Relaxed crystal structures

BeAu2SiSe4 (I-4), relaxed in r2SCAN:
{"group": "I-4", "cell": {"a": 5.792, "c": 10.502}, "sites": [["Au", "2a", 0, 0, 0], ["Au", "2c", 0, 0.5, 0.25], ["Be", "2b", 0, 0, 0.5], ["Si", "2d", 0, 0.5, 0.75], ["Se", "8g", 0.2012, 0.2468, 0.6221]]}

Be2NiSiSe4 (I-4), relaxed in r2SCAN:
{"group": "I-4", "cell": {"a": 5.253, "c": 10.609}, "sites": [["Be", "2a", 0, 0, 0], ["Be", "2c", 0, 0.5, 0.25], ["Ni", "2b", 0, 0, 0.5], ["Si", "2d", 0, 0.5, 0.75], ["Se", "8g", 0.2623, 0.248, 0.6218]]}

Cu2BeSiSe4 (I-4), relaxed in PBEsol:
{"group": "I-4", "cell": {"a": 5.42, "c": 10.495}, "sites": [["Cu", "2a", 0, 0, 0], ["Cu", "2c", 0, 0.5, 0.25], ["Be", "2b", 0, 0, 0.5], ["Si", "2d", 0, 0.5, 0.75], ["Se", "8g", 0.233, 0.2442, 0.6211]]}
